Relaxed structures from a DFT study of the gas-phase reaction Hf(N(CH3)2)3Cp + cyclo[OSiH2OSiH2] → Hf(OSiH2OSiH2N(CH3)2)(N(CH3)2)2Cp; second reactant: a molecular model of a siloxane ring of two Si, surface modeled: silica

They can include metastable forms and fragments. Learned potentials proposed many of the starting structures.

A free molecule (11 C, 27 H, 1 Hf, 3 N, 2 O and 2 Si atoms, singlet), relaxed in ωB97X-D3(BJ):
46
pbc="F F F"
Hf 0.041 -1.002 -0.303
C 0.228 2.387 1.984
H 1.07 2.952 2.422
H 0.652 1.57 1.371
H -0.338 1.934 2.813
N -0.631 3.265 1.211
C 0.041 3.892 0.086
H 0.416 3.146 -0.64
H -0.65 4.565 -0.445
H 0.9 4.495 0.431
Si -2.329 3.101 1.231
H -2.914 4.387 0.779
H -2.735 2.741 2.611
O -2.921 1.915 0.251
Si -2.389 1.287 -1.169
H -3.411 0.295 -1.597
H -2.289 2.386 -2.167
O -0.949 0.576 -1.008
C 2.414 0.466 -0.846
H 3.364 0.084 -1.267
H 1.693 0.522 -1.683
H 2.585 1.503 -0.498
N 1.911 -0.39 0.221
C 2.832 -0.473 1.327
H 2.456 -1.156 2.102
H 3 0.516 1.799
H 3.823 -0.849 1.003
C 1.605 -2.775 -2.406
H 2.454 -2.461 -1.778
H 1.518 -3.879 -2.327
H 1.858 -2.544 -3.46
N 0.397 -2.103 -1.986
C -0.759 -2.464 -2.78
H -1.661 -1.934 -2.424
H -0.978 -3.551 -2.737
H -0.63 -2.191 -3.845
C -1.606 -1.03 1.63
H -2.178 -0.123 1.831
C -1.978 -2.055 0.719
H -2.89 -2.076 0.121
C -0.96 -3.045 0.73
H -0.944 -3.956 0.132
C 0.051 -2.618 1.626
H 0.977 -3.15 1.843
C -0.355 -1.375 2.187
H 0.209 -0.782 2.906

An intermediate (11 C, 27 H, 1 Hf, 3 N, 2 O and 2 Si atoms, singlet), relaxed in ωB97X-D3(BJ):
46
pbc="F F F"
Hf -0.137 -0.007 0.379
C 2.765 1.05 0.375
H 3.299 1.476 1.248
H 2.182 1.857 -0.09
H 3.543 0.731 -0.349
N 1.907 -0.057 0.769
C 2.727 -1.099 1.351
H 3.273 -0.737 2.247
H 2.134 -1.971 1.653
H 3.497 -1.461 0.638
C 0.263 2.587 1.83
H 0.727 1.8 2.445
H 1.038 3.36 1.66
H -0.543 3.057 2.429
N -0.236 2.044 0.578
C -0.786 3.095 -0.249
H -0.062 3.926 -0.372
H -1.708 3.537 0.184
H -1.028 2.726 -1.254
C 0.745 -2.531 -1.535
H 0.906 -2.916 -2.559
H 1.709 -2.561 -1.001
H 0.04 -3.203 -1.029
N 0.215 -1.169 -1.564
C 1.164 -0.296 -2.277
H 2.171 -0.384 -1.845
H 0.849 0.758 -2.202
H 1.207 -0.549 -3.35
C -1.678 -1.964 1.025
H -2.09 -2.611 0.252
C -0.455 -2.157 1.711
H 0.234 -2.987 1.561
C -0.293 -1.088 2.63
H 0.551 -0.941 3.302
C -1.42 -0.236 2.509
H -1.595 0.682 3.069
C -2.273 -0.778 1.517
H -3.214 -0.346 1.18
O -3.174 -0.477 -2.749
Si -3.152 0.805 -1.765
H -4.116 0.799 -0.638
H -3.175 2.134 -2.42
O -1.601 0.396 -1.258
Si -1.524 -1.02 -2.361
H -1.909 -2.387 -1.933
H -0.979 -0.885 -3.739

The reactants' complex (11 C, 27 H, 1 Hf, 3 N, 2 O and 2 Si atoms, singlet), relaxed in ωB97X-D3(BJ):
46
pbc="F F F"
Hf 0.011 -0.238 0.536
C 3.173 -0.044 1.116
H 3.973 -0.705 0.727
H 3.116 0.838 0.464
H 3.494 0.298 2.121
N 1.901 -0.736 1.162
C 1.986 -1.924 1.995
H 1.016 -2.447 2.037
H 2.282 -1.677 3.035
H 2.728 -2.649 1.605
C 0.594 0.007 -2.401
H 1.559 -0.215 -1.916
H 0.112 -0.945 -2.659
H 0.798 0.583 -3.32
N -0.276 0.776 -1.484
C -1.621 0.899 -2.06
H -2.099 -0.093 -2.092
H -2.237 1.568 -1.446
H -1.573 1.32 -3.076
C -1.707 -2.783 -0.42
H -1.71 -3.771 0.087
H -1.944 -2.976 -1.487
H -2.536 -2.196 -0.005
N -0.435 -2.107 -0.267
C 0.618 -2.942 -0.824
H 0.448 -3.159 -1.899
H 0.672 -3.921 -0.306
H 1.6 -2.459 -0.728
C -2.396 0.067 1.299
H -3.215 -0.245 0.651
C -1.819 1.357 1.337
H -2.103 2.219 0.738
C -0.79 1.353 2.313
H -0.143 2.198 2.545
C -0.73 0.057 2.88
H -0.032 -0.275 3.649
C -1.717 -0.746 2.244
H -1.917 -1.797 2.45
O -0.041 3.294 -2.361
Si -0.613 4.393 -1.296
H -2.097 4.515 -1.262
H -0.015 5.748 -1.385
O -0.034 3.493 -0.017
Si 0.618 2.308 -1.047
H 1.074 1.474 0.277
H 2.027 2.285 -1.51
